Relaxed surfaces of BaTa4O6 (P4/mmm)

Miller indices refer to the conventional cell with roughly a = 4.2 Å, c = 8.3 Å. A slab's termination, or an adsorbate's site, needn't be the most stable one. Unless it was free, the lattice is the bulk crystal's, which may come from another functional.

A (001) slab (2 Ba, 12 O and 8 Ta atoms), relaxed in r2SCAN with the first 11 atoms held:
22
Lattice="4.1823 0 0 0 4.1823 0 0 0 30.1961" pbc="T T F"
O 0 0 11.992
Ta 2.091 0 11.992
Ta 0 2.091 11.992
Ta 2.091 2.091 13.995
O 2.091 0 14.112
O 0 2.091 14.112
Ba 0 0 16.085
O 2.091 2.091 16.085
O 2.091 0 18.057
O 0 2.091 18.057
Ta 2.091 2.091 18.174
O 2.091 2.091 7.922
Ba 0 0 7.997
O 2.091 0 9.856
O 0 2.091 9.856
Ta 2.091 2.091 9.966
O 0 0 20.146
Ta 2.091 0 20.201
Ta 0 2.091 20.201
Ta 2.091 2.091 22.132
O 2.091 0 22.27
O 0 2.091 22.27

A (100) slab (3 Ba, 18 O and 12 Ta atoms), relaxed in r2SCAN with the first 11 atoms held:
33
Lattice="4.1823 0 0 0 8.1845 0 0 0 26.2557" pbc="T T F"
Ba 0 0 12.082
O 2.091 1.973 12.082
O 0 4.092 12.082
Ta 2.091 4.092 12.082
O 2.091 6.212 12.082
O 2.091 0 14.173
O 0 1.973 14.173
Ta 2.091 2.089 14.173
Ta 0 4.092 14.173
Ta 2.091 6.095 14.173
O 0 6.212 14.173
O 2.091 1.99 7.928
O 0 4.092 7.857
O 2.091 6.194 7.928
Ba 0 0 7.998
Ta 2.091 4.092 8.001
O 2.091 0 9.909
Ta 2.091 2.102 9.93
Ta 0 4.092 9.931
Ta 2.091 6.083 9.93
O 0 1.965 10.021
O 0 6.219 10.021
Ba 0 0 16.319
O 2.091 1.971 16.295
O 0 4.092 16.285
Ta 2.091 4.092 16.345
O 2.091 6.213 16.295
O 2.091 0 18.258
Ta 2.091 2.063 18.285
Ta 0 4.092 18.3
Ta 2.091 6.122 18.285
O 0 2.001 18.501
O 0 6.184 18.501
